Relaxed structures from a DFT study of dicobalt hexacarbonyl tert-butylacetylene adsorbed on Si(100)-(2×1), with one H on each dimer atom

They can include metastable forms and reference structures, such as a clean host or a free molecule. Learned potentials proposed many of the starting structures, and made any amorphous part.

A slab (C12Co2H58O6Si112), relaxed in r2SCAN+rVV10 with the first 64 atoms held:
190
Lattice="15.3747 0 0 0 15.3747 0 0 0 34" pbc="T T F"
H 1.139 0 5.006
H 2.704 0 5.006
H 4.983 0 5.006
H 6.548 0 5.006
H 8.827 0 5.006
H 10.392 0 5.006
H 12.671 0 5.006
H 14.235 0 5.006
H 1.137 3.844 5
H 2.707 3.844 5
H 4.98 3.844 5
H 6.551 3.844 5
H 8.824 3.844 5
H 10.395 3.844 5
H 12.668 3.844 5
H 14.238 3.844 5
H 1.139 7.687 5.006
H 2.704 7.687 5.006
H 4.983 7.687 5.006
H 6.548 7.687 5.006
H 8.827 7.687 5.006
H 10.392 7.687 5.006
H 12.671 7.687 5.006
H 14.235 7.687 5.006
H 1.137 11.531 5
H 2.707 11.531 5
H 4.98 11.531 5
H 6.551 11.531 5
H 8.824 11.531 5
H 10.395 11.531 5
H 12.668 11.531 5
H 14.238 11.531 5
Si 0 0 5.928
Si 3.844 0 5.928
Si 7.687 0 5.928
Si 11.531 0 5.928
Si 0 3.844 5.928
Si 3.844 3.844 5.928
Si 7.687 3.844 5.928
Si 11.531 3.844 5.928
Si 0 7.687 5.928
Si 3.844 7.687 5.928
Si 7.687 7.687 5.928
Si 11.531 7.687 5.928
Si 0 11.531 5.928
Si 3.844 11.531 5.928
Si 7.687 11.531 5.928
Si 11.531 11.531 5.928
Si 0 1.922 7.287
Si 3.844 1.922 7.287
Si 7.687 1.922 7.287
Si 11.531 1.922 7.287
Si 0 5.766 7.287
Si 3.844 5.766 7.287
Si 7.687 5.766 7.287
Si 11.531 5.766 7.287
Si 0 9.609 7.287
Si 3.844 9.609 7.287
Si 7.687 9.609 7.287
Si 11.531 9.609 7.287
Si 0 13.453 7.287
Si 3.844 13.453 7.287
Si 7.687 13.453 7.287
Si 11.531 13.453 7.287
Si 1.921 1.954 8.644
Si 5.765 1.954 8.643
Si 9.609 1.954 8.643
Si 13.453 1.955 8.645
Si 1.921 5.733 8.643
Si 5.766 5.734 8.643
Si 9.609 5.734 8.643
Si 13.453 5.733 8.645
Si 1.921 9.643 8.644
Si 5.765 9.643 8.645
Si 9.609 9.644 8.644
Si 13.453 9.643 8.645
Si 1.921 13.42 8.644
Si 5.765 13.418 8.644
Si 9.61 13.419 8.644
Si 13.453 13.421 8.646
Si 1.92 0 9.919
Si 5.763 -0.001 9.916
Si 9.611 -0.001 9.916
Si 13.452 0.001 9.921
Si 1.919 7.688 9.916
Si 5.766 7.688 9.918
Si 9.611 7.689 9.918
Si 13.454 7.688 9.919
Si 1.919 3.844 10.085
Si 5.764 3.845 10.082
Si 9.612 3.845 10.082
Si 13.454 3.844 10.087
Si 1.921 11.532 10.087
Si 5.766 11.531 10.088
Si 9.609 11.531 10.088
Si 13.452 11.532 10.088
Si 0 0.001 11.237
Si 3.842 0 11.234
Si 11.53 0.002 11.238
Si 0 7.687 11.237
Si 3.841 7.688 11.229
Si 7.689 7.694 11.233
Si 11.532 7.689 11.234
Si 7.687 15.369 11.226
Si 0 3.844 11.49
Si 3.842 3.843 11.483
Si 7.688 3.845 11.477
Si 11.532 3.843 11.487
Si 0 11.532 11.491
Si 3.843 11.533 11.488
Si 7.687 11.531 11.491
Si 11.53 11.532 11.491
Si -0.001 1.813 12.732
Si 3.842 1.815 12.725
Si 7.687 1.812 12.709
Si 11.531 1.815 12.732
Si -0.001 5.875 12.732
Si 3.84 5.873 12.72
Si 7.692 5.875 12.718
Si 11.534 5.875 12.725
Si -0.001 9.499 12.731
Si 3.842 9.499 12.723
Si 7.687 9.501 12.736
Si 11.53 9.499 12.73
Si -0.001 13.564 12.731
Si 3.845 13.564 12.73
Si 7.686 13.563 12.729
Si 11.53 13.564 12.732
Si 5.771 1.206 13.931
Si 9.6 1.207 13.938
Si 1.924 6.482 13.949
Si 5.766 6.487 13.925
Si 9.611 6.483 13.941
Si 1.924 8.891 13.948
Si 5.76 8.895 13.949
Si 1.923 1.207 13.95
Si 13.452 1.207 13.954
Si 13.452 6.482 13.953
Si 9.611 8.891 13.955
Si 13.452 8.89 13.95
Si 1.923 14.173 13.95
Si 5.766 14.173 13.951
Si 9.606 14.174 13.95
Si 13.452 14.173 13.951
H 1.927 1.743 15.344
H 13.452 1.743 15.347
H 5.79 1.759 15.313
H 9.57 1.753 15.325
H 1.932 5.944 15.343
H 5.773 5.926 15.307
H 9.607 5.93 15.328
H 13.449 5.944 15.345
H 1.928 9.425 15.342
H 5.74 9.431 15.34
H 9.62 9.424 15.348
H 13.451 9.427 15.344
H 1.924 13.638 15.344
H 5.766 13.644 15.346
H 9.603 13.646 15.347
H 13.453 13.636 15.345
H 7.551 4.089 15.927
H 4.54 3.796 16.302
C 7.492 4.115 17.006
O 7.505 7.799 16.989
H 4.899 6.152 17.239
C 4.376 3.431 17.318
H 4.683 2.385 17.363
H 3.306 3.48 17.533
C 7.751 6.827 17.541
O 6.866 0.404 17.567
O 10.846 2.299 17.764
C 7.32 1.401 17.896
O 11.072 5.542 17.944
C 9.755 2.533 18.009
C 6.616 4.193 18.02
C 9.943 5.458 18.102
C 4.687 5.741 18.228
C 5.148 4.28 18.339
Co 8.053 2.902 18.413
Co 8.182 5.34 18.351
H 3.609 5.793 18.394
H 5.18 6.365 18.975
C 4.856 3.775 19.752
H 5.107 2.717 19.85
H 3.794 3.895 19.976
C 7.883 5.755 20.06
C 7.947 2.723 20.183
H 5.423 4.334 20.498
O 7.66 6.033 21.145
O 7.882 2.62 21.319

A slab (C12Co2H58O6Si112), relaxed in r2SCAN+rVV10 with the first 64 atoms held:
190
Lattice="15.3747 0 0 0 15.3747 0 0 0 34" pbc="T T F"
H 1.139 0 5.006
H 2.704 0 5.006
H 4.983 0 5.006
H 6.548 0 5.006
H 8.827 0 5.006
H 10.392 0 5.006
H 12.671 0 5.006
H 14.235 0 5.006
H 1.137 3.844 5
H 2.707 3.844 5
H 4.98 3.844 5
H 6.551 3.844 5
H 8.824 3.844 5
H 10.395 3.844 5
H 12.668 3.844 5
H 14.238 3.844 5
H 1.139 7.687 5.006
H 2.704 7.687 5.006
H 4.983 7.687 5.006
H 6.548 7.687 5.006
H 8.827 7.687 5.006
H 10.392 7.687 5.006
H 12.671 7.687 5.006
H 14.235 7.687 5.006
H 1.137 11.531 5
H 2.707 11.531 5
H 4.98 11.531 5
H 6.551 11.531 5
H 8.824 11.531 5
H 10.395 11.531 5
H 12.668 11.531 5
H 14.238 11.531 5
Si 0 0 5.928
Si 3.844 0 5.928
Si 7.687 0 5.928
Si 11.531 0 5.928
Si 0 3.844 5.928
Si 3.844 3.844 5.928
Si 7.687 3.844 5.928
Si 11.531 3.844 5.928
Si 0 7.687 5.928
Si 3.844 7.687 5.928
Si 7.687 7.687 5.928
Si 11.531 7.687 5.928
Si 0 11.531 5.928
Si 3.844 11.531 5.928
Si 7.687 11.531 5.928
Si 11.531 11.531 5.928
Si 0 1.922 7.287
Si 3.844 1.922 7.287
Si 7.687 1.922 7.287
Si 11.531 1.922 7.287
Si 0 5.766 7.287
Si 3.844 5.766 7.287
Si 7.687 5.766 7.287
Si 11.531 5.766 7.287
Si 0 9.609 7.287
Si 3.844 9.609 7.287
Si 7.687 9.609 7.287
Si 11.531 9.609 7.287
Si 0 13.453 7.287
Si 3.844 13.453 7.287
Si 7.687 13.453 7.287
Si 11.531 13.453 7.287
Si 1.922 1.956 8.645
Si 5.765 1.956 8.645
Si 9.609 1.957 8.645
Si 13.453 1.956 8.645
Si 1.922 5.732 8.645
Si 5.765 5.731 8.644
Si 9.609 5.732 8.645
Si 13.453 5.732 8.644
Si 1.922 9.641 8.644
Si 5.765 9.641 8.644
Si 9.609 9.641 8.643
Si 13.453 9.642 8.644
Si 1.922 13.421 8.644
Si 5.765 13.421 8.643
Si 9.609 13.421 8.643
Si 13.453 13.421 8.644
Si 1.923 0.001 9.919
Si 5.765 0.001 9.918
Si 9.611 0.002 9.918
Si 13.455 0.002 9.918
Si 1.921 7.687 9.919
Si 5.762 7.685 9.917
Si 9.608 7.687 9.919
Si 13.454 7.687 9.917
Si 1.924 3.844 10.09
Si 5.766 3.844 10.09
Si 9.608 3.844 10.09
Si 13.453 3.844 10.088
Si 1.921 11.531 10.084
Si 5.763 11.532 10.082
Si 9.611 11.531 10.082
Si 13.456 11.532 10.083
Si 0.001 0.001 11.235
Si 3.844 0.001 11.235
Si 7.688 0.004 11.231
Si 11.534 0.003 11.233
Si -0.001 7.687 11.236
Si 3.843 7.686 11.235
Si 7.683 7.682 11.232
Si 11.533 7.687 11.232
Si 0 3.843 11.49
Si 3.846 3.843 11.494
Si 7.686 3.845 11.495
Si 11.53 3.845 11.49
Si 0 11.532 11.488
Si 3.842 11.531 11.484
Si 7.686 11.532 11.477
Si 11.534 11.534 11.481
Si 0.002 1.812 12.731
Si 3.847 1.809 12.735
Si 7.686 1.81 12.732
Si 11.532 1.813 12.73
Si 0 5.875 12.73
Si 3.846 5.877 12.733
Si 7.685 5.878 12.738
Si 11.528 5.878 12.73
Si 0 9.501 12.729
Si 3.841 9.501 12.725
Si 7.677 9.503 12.714
Si 11.535 9.505 12.719
Si 0.003 13.562 12.728
Si 3.843 13.56 12.724
Si 7.688 13.56 12.716
Si 11.537 13.562 12.723
Si 1.922 6.485 13.95
Si 13.451 6.483 13.948
Si 1.922 8.894 13.949
Si 5.762 8.899 13.947
Si 9.604 8.899 13.917
Si 13.451 8.891 13.947
Si 5.769 14.157 13.941
Si 9.611 14.172 13.93
Si 13.456 14.17 13.948
Si 1.923 1.201 13.952
Si 5.768 1.192 13.956
Si 9.61 1.205 13.95
Si 13.454 1.204 13.95
Si 5.764 6.49 13.959
Si 9.609 6.491 13.954
Si 1.924 14.167 13.95
H 1.921 1.737 15.345
H 9.608 1.731 15.347
H 13.453 1.737 15.345
H 1.921 5.951 15.344
H 13.45 5.952 15.344
H 1.923 9.431 15.342
H 13.451 9.423 15.343
H 5.759 9.457 15.332
H 9.589 9.473 15.292
H 1.925 13.628 15.342
H 5.775 13.591 15.32
H 9.611 13.624 15.316
H 13.458 13.633 15.341
H 5.77 1.723 15.352
H 5.759 5.955 15.352
H 9.619 5.968 15.351
H 8.295 11.677 15.928
H 11.297 11.297 16.024
O 7.792 7.915 17.044
C 8.438 11.597 16.995
C 11.614 11.644 17.011
H 11.494 12.728 17.048
H 10.623 9.054 17.06
H 12.676 11.418 17.13
C 7.74 8.932 17.567
O 10.031 15.028 17.792
C 9.356 11.312 17.93
C 10.986 9.435 18.015
O 4.765 10.965 17.961
O 5.687 14.178 17.991
C 9.331 14.157 18.037
H 12.047 9.191 18.098
C 5.877 10.767 18.135
C 10.805 10.956 18.121
C 6.683 13.647 18.165
Co 7.623 10.485 18.363
Co 8.253 12.849 18.474
H 10.451 8.923 18.818
C 11.31 11.412 19.491
H 12.346 11.099 19.628
H 11.267 12.499 19.585
C 7.89 9.992 20.055
C 8.458 12.916 20.24
H 10.713 10.974 20.293
O 8.091 9.662 21.13
O 8.587 12.953 21.375

A slab (C12Co2H58O6Si112), relaxed in r2SCAN+rVV10 with the first 64 atoms held:
190
Lattice="15.3747 0 0 0 15.3747 0 0 0 34" pbc="T T F"
H 1.139 0 5.006
H 2.704 0 5.006
H 4.983 0 5.006
H 6.548 0 5.006
H 8.827 0 5.006
H 10.392 0 5.006
H 12.671 0 5.006
H 14.235 0 5.006
H 1.137 3.844 5
H 2.707 3.844 5
H 4.98 3.844 5
H 6.551 3.844 5
H 8.824 3.844 5
H 10.395 3.844 5
H 12.668 3.844 5
H 14.238 3.844 5
H 1.139 7.687 5.006
H 2.704 7.687 5.006
H 4.983 7.687 5.006
H 6.548 7.687 5.006
H 8.827 7.687 5.006
H 10.392 7.687 5.006
H 12.671 7.687 5.006
H 14.235 7.687 5.006
H 1.137 11.531 5
H 2.707 11.531 5
H 4.98 11.531 5
H 6.551 11.531 5
H 8.824 11.531 5
H 10.395 11.531 5
H 12.668 11.531 5
H 14.238 11.531 5
Si 0 0 5.928
Si 3.844 0 5.928
Si 7.687 0 5.928
Si 11.531 0 5.928
Si 0 3.844 5.928
Si 3.844 3.844 5.928
Si 7.687 3.844 5.928
Si 11.531 3.844 5.928
Si 0 7.687 5.928
Si 3.844 7.687 5.928
Si 7.687 7.687 5.928
Si 11.531 7.687 5.928
Si 0 11.531 5.928
Si 3.844 11.531 5.928
Si 7.687 11.531 5.928
Si 11.531 11.531 5.928
Si 0 1.922 7.287
Si 3.844 1.922 7.287
Si 7.687 1.922 7.287
Si 11.531 1.922 7.287
Si 0 5.766 7.287
Si 3.844 5.766 7.287
Si 7.687 5.766 7.287
Si 11.531 5.766 7.287
Si 0 9.609 7.287
Si 3.844 9.609 7.287
Si 7.687 9.609 7.287
Si 11.531 9.609 7.287
Si 0 13.453 7.287
Si 3.844 13.453 7.287
Si 7.687 13.453 7.287
Si 11.531 13.453 7.287
Si 1.922 1.953 8.643
Si 5.766 1.953 8.643
Si 9.61 1.954 8.644
Si 13.453 1.955 8.644
Si 1.922 5.734 8.643
Si 5.766 5.734 8.643
Si 9.609 5.733 8.644
Si 13.452 5.734 8.644
Si 1.922 9.643 8.645
Si 5.766 9.643 8.645
Si 9.609 9.643 8.645
Si 13.453 9.643 8.645
Si 1.922 13.418 8.645
Si 5.766 13.417 8.644
Si 9.609 13.419 8.645
Si 13.453 13.419 8.644
Si 1.923 -0.001 9.918
Si 9.611 -0.001 9.919
Si 13.451 -0.001 9.916
Si 1.92 7.688 9.918
Si 5.767 7.689 9.918
Si 9.609 7.688 9.919
Si 13.451 7.688 9.919
Si 5.769 15.372 9.916
Si 1.921 3.843 10.081
Si 5.769 3.844 10.081
Si 9.611 3.844 10.085
Si 13.451 3.845 10.083
Si 1.923 11.531 10.089
Si 5.766 11.531 10.09
Si 9.608 11.53 10.089
Si 13.453 11.531 10.088
Si -0.002 -0.001 11.231
Si 7.689 -0.001 11.234
Si 11.532 0 11.236
Si 3.844 7.691 11.23
Si 7.687 7.687 11.236
Si 11.53 7.687 11.236
Si 15.373 7.689 11.235
Si 3.849 15.367 11.23
Si 3.846 3.844 11.475
Si 7.69 3.843 11.484
Si 11.531 3.844 11.489
Si 15.373 3.846 11.481
Si 0.001 11.531 11.491
Si 3.845 11.531 11.494
Si 7.686 11.53 11.493
Si 11.531 11.53 11.491
Si 3.855 1.814 12.71
Si 7.691 1.814 12.724
Si 11.532 1.813 12.73
Si 15.372 1.816 12.718
Si 3.844 5.872 12.714
Si 7.689 5.872 12.725
Si 11.529 5.874 12.729
Si 15.371 5.873 12.725
Si 0.001 9.499 12.732
Si 3.845 9.496 12.732
Si 7.685 9.496 12.734
Si 11.53 9.498 12.731
Si 0.002 13.565 12.728
Si 3.847 13.564 12.737
Si 7.687 13.564 12.731
Si 11.532 13.563 12.731
Si 1.929 1.208 13.913
Si 5.77 1.21 13.944
Si 13.456 1.205 13.948
Si 1.923 6.481 13.932
Si 5.763 6.471 13.939
Si 9.61 14.172 13.95
Si 13.456 14.172 13.949
Si 9.61 1.206 13.95
Si 9.607 6.48 13.951
Si 13.452 6.481 13.95
Si 1.923 8.888 13.952
Si 5.764 8.88 13.954
Si 9.609 8.888 13.952
Si 13.453 8.89 13.951
Si 1.921 14.175 13.952
Si 5.769 14.175 13.957
H 9.607 1.744 15.343
H 13.458 1.74 15.343
H 1.948 1.783 15.287
H 5.77 1.768 15.329
H 1.929 5.927 15.316
H 5.752 5.909 15.32
H 9.606 5.941 15.344
H 13.449 5.944 15.343
H 1.925 9.416 15.348
H 9.609 9.424 15.345
H 13.453 9.424 15.345
H 5.775 13.64 15.35
H 9.61 13.637 15.344
H 13.458 13.64 15.344
H 1.909 13.651 15.348
H 5.761 9.411 15.35
H 3.351 3.908 15.919
H 0.335 3.586 16.015
O 3.752 0.119 16.968
H 0.95 1.319 17.042
C 3.209 3.817 16.986
C 0.034 3.941 17.004
H 0.191 5.02 17.043
H 14.34 3.75 17.129
C 3.833 1.124 17.511
O 1.75 7.293 17.824
C 2.285 3.541 17.919
C 0.6 1.709 17.998
O 6.868 3.05 17.957
O 6.058 6.261 18.035
H 14.906 1.498 18.08
C 5.75 2.886 18.119
C 0.825 3.225 18.109
C 2.411 6.39 18.062
C 5.038 5.775 18.193
Co 3.993 2.658 18.334
Co 3.435 5.035 18.484
H 1.118 1.178 18.799
C 0.338 3.691 19.482
H 14.666 3.412 19.621
H 0.417 4.775 19.58
C 3.704 2.144 20.018
H 0.921 3.231 20.282
C 3.228 5.085 20.252
O 3.485 1.801 21.086
O 3.096 5.112 21.386

A slab (C12Co2H58O6Si112), relaxed in r2SCAN+rVV10 with the first 64 atoms held:
190
Lattice="15.3747 0 0 0 15.3747 0 0 0 34" pbc="T T F"
H 1.139 0 5.006
H 2.704 0 5.006
H 4.983 0 5.006
H 6.548 0 5.006
H 8.827 0 5.006
H 10.392 0 5.006
H 12.671 0 5.006
H 14.235 0 5.006
H 1.137 3.844 5
H 2.707 3.844 5
H 4.98 3.844 5
H 6.551 3.844 5
H 8.824 3.844 5
H 10.395 3.844 5
H 12.668 3.844 5
H 14.238 3.844 5
H 1.139 7.687 5.006
H 2.704 7.687 5.006
H 4.983 7.687 5.006
H 6.548 7.687 5.006
H 8.827 7.687 5.006
H 10.392 7.687 5.006
H 12.671 7.687 5.006
H 14.235 7.687 5.006
H 1.137 11.531 5
H 2.707 11.531 5
H 4.98 11.531 5
H 6.551 11.531 5
H 8.824 11.531 5
H 10.395 11.531 5
H 12.668 11.531 5
H 14.238 11.531 5
Si 0 0 5.928
Si 3.844 0 5.928
Si 7.687 0 5.928
Si 11.531 0 5.928
Si 0 3.844 5.928
Si 3.844 3.844 5.928
Si 7.687 3.844 5.928
Si 11.531 3.844 5.928
Si 0 7.687 5.928
Si 3.844 7.687 5.928
Si 7.687 7.687 5.928
Si 11.531 7.687 5.928
Si 0 11.531 5.928
Si 3.844 11.531 5.928
Si 7.687 11.531 5.928
Si 11.531 11.531 5.928
Si 0 1.922 7.287
Si 3.844 1.922 7.287
Si 7.687 1.922 7.287
Si 11.531 1.922 7.287
Si 0 5.766 7.287
Si 3.844 5.766 7.287
Si 7.687 5.766 7.287
Si 11.531 5.766 7.287
Si 0 9.609 7.287
Si 3.844 9.609 7.287
Si 7.687 9.609 7.287
Si 11.531 9.609 7.287
Si 0 13.453 7.287
Si 3.844 13.453 7.287
Si 7.687 13.453 7.287
Si 11.531 13.453 7.287
Si 1.921 1.954 8.644
Si 5.765 1.954 8.643
Si 9.609 1.954 8.642
Si 13.453 1.955 8.644
Si 1.922 5.734 8.644
Si 5.765 5.735 8.643
Si 9.609 5.735 8.643
Si 13.453 5.735 8.644
Si 1.922 9.642 8.646
Si 5.765 9.644 8.645
Si 9.61 9.645 8.644
Si 13.453 9.643 8.646
Si 1.922 13.417 8.645
Si 5.765 13.418 8.645
Si 9.609 13.419 8.645
Si 13.453 13.418 8.644
Si 5.762 -0.002 9.917
Si 9.608 0 9.917
Si 13.453 -0.001 9.916
Si 1.923 7.687 9.921
Si 5.765 7.689 9.918
Si 9.612 7.691 9.916
Si 13.455 7.688 9.92
Si 1.918 15.372 9.916
Si 1.919 3.844 10.083
Si 5.762 3.845 10.08
Si 9.611 3.844 10.08
Si 13.455 3.845 10.083
Si 1.923 11.529 10.09
Si 5.766 11.531 10.091
Si 9.608 11.531 10.09
Si 13.452 11.531 10.09
Si 11.531 -0.001 11.231
Si 15.373 -0.001 11.234
Si 0.002 7.687 11.237
Si 3.845 7.686 11.238
Si 7.69 7.695 11.229
Si 11.533 7.689 11.235
Si 3.839 15.37 11.231
Si 7.685 15.372 11.232
Si -0.001 3.845 11.487
Si 3.841 3.845 11.481
Si 7.687 3.846 11.474
Si 11.533 3.848 11.48
Si 0 11.53 11.492
Si 3.845 11.527 11.495
Si 7.687 11.53 11.495
Si 11.529 11.532 11.493
Si 3.832 1.813 12.715
Si 7.68 1.819 12.714
Si 11.537 1.818 12.715
Si 15.372 1.813 12.725
Si 0.002 5.874 12.731
Si 3.845 5.87 12.727
Si 7.692 5.876 12.709
Si 11.535 5.874 12.726
Si 0.002 9.498 12.733
Si 3.848 9.494 12.737
Si 7.686 9.497 12.736
Si 11.531 9.499 12.732
Si -0.001 13.563 12.73
Si 3.841 13.562 12.731
Si 7.686 13.566 12.734
Si 11.529 13.567 12.732
Si 1.918 1.208 13.948
Si 5.753 1.207 13.927
Si 9.609 1.221 13.923
Si 13.45 1.209 13.947
Si 5.776 6.469 13.935
Si 9.609 6.48 13.935
Si 13.452 14.176 13.95
Si 1.925 6.478 13.953
Si 13.454 6.48 13.951
Si 1.924 8.887 13.954
Si 5.768 8.879 13.961
Si 9.609 8.888 13.953
Si 13.454 8.889 13.95
Si 1.92 14.174 13.951
Si 5.762 14.176 13.95
Si 9.608 14.185 13.952
H 13.445 1.749 15.339
H 1.917 1.751 15.338
H 5.739 1.755 15.312
H 9.607 1.794 15.301
H 1.924 5.939 15.345
H 5.808 5.89 15.306
H 9.597 5.931 15.321
H 13.45 5.943 15.344
H 1.922 9.422 15.348
H 9.611 9.416 15.349
H 13.453 9.424 15.344
H 1.919 13.639 15.345
H 13.451 13.642 15.344
H 5.764 13.653 15.349
H 5.769 9.409 15.356
H 9.609 13.664 15.352
H 7.331 3.476 15.921
H 7.761 0.519 16.526
C 7.34 3.496 17
O 10.971 4.29 17.253
O 7.72 7.288 17.329
H 9.939 1.527 17.405
C 7.434 0.343 17.553
H 6.344 0.385 17.578
O 3.948 1.871 17.585
C 9.912 4.404 17.671
O 4.532 6.248 17.666
C 7.948 6.241 17.728
H 7.741 14.711 17.845
C 4.758 2.625 17.876
C 5.11 5.292 17.903
C 7.609 2.745 18.08
Co 8.287 4.583 18.296
C 9.589 1.285 18.409
Co 5.97 3.792 18.356
C 8.058 1.374 18.506
H 9.905 0.266 18.643
H 10.065 1.964 19.117
C 7.635 1.072 19.943
H 6.549 1.046 20.036
C 8.629 4.654 20.043
C 5.776 3.731 20.128
H 8.027 0.099 20.247
H 8.022 1.824 20.633
O 8.858 4.675 21.162
O 5.653 3.696 21.262

The free adsorbate (C12Co2H10O6), relaxed in r2SCAN+rVV10:
30
C12Co2H10O6
C -1.688 -1.797 -0.598
C -1.468 -0.337 -0.176
C -2.29 0.578 -1.096
C -1.919 -0.15 1.271
C -0.015 -0.004 -0.35
C 0.914 0.201 -1.296
Co 1.686 -0.86 0.138
C 1.413 -1.256 1.855
O 1.23 -1.525 2.95
C 3.45 -0.681 -0.056
O 4.577 -0.564 -0.192
C 1.516 -2.436 -0.602
O 1.425 -3.459 -1.104
Co 1.133 1.523 0.107
C 0.17 2.851 -0.498
O -0.435 3.736 -0.895
C 0.883 1.714 1.86
O 0.722 1.824 2.986
C 2.749 2.192 -0.258
O 3.774 2.62 -0.52
H -2.754 -2.031 -0.56
H -1.165 -2.48 0.073
H -1.334 -1.972 -1.616
H -1.974 0.477 -2.135
H -3.347 0.309 -1.029
H -2.192 1.623 -0.803
H -1.333 -0.77 1.951
H -1.817 0.891 1.58
H -2.969 -0.434 1.374
H 1.056 0.217 -2.365
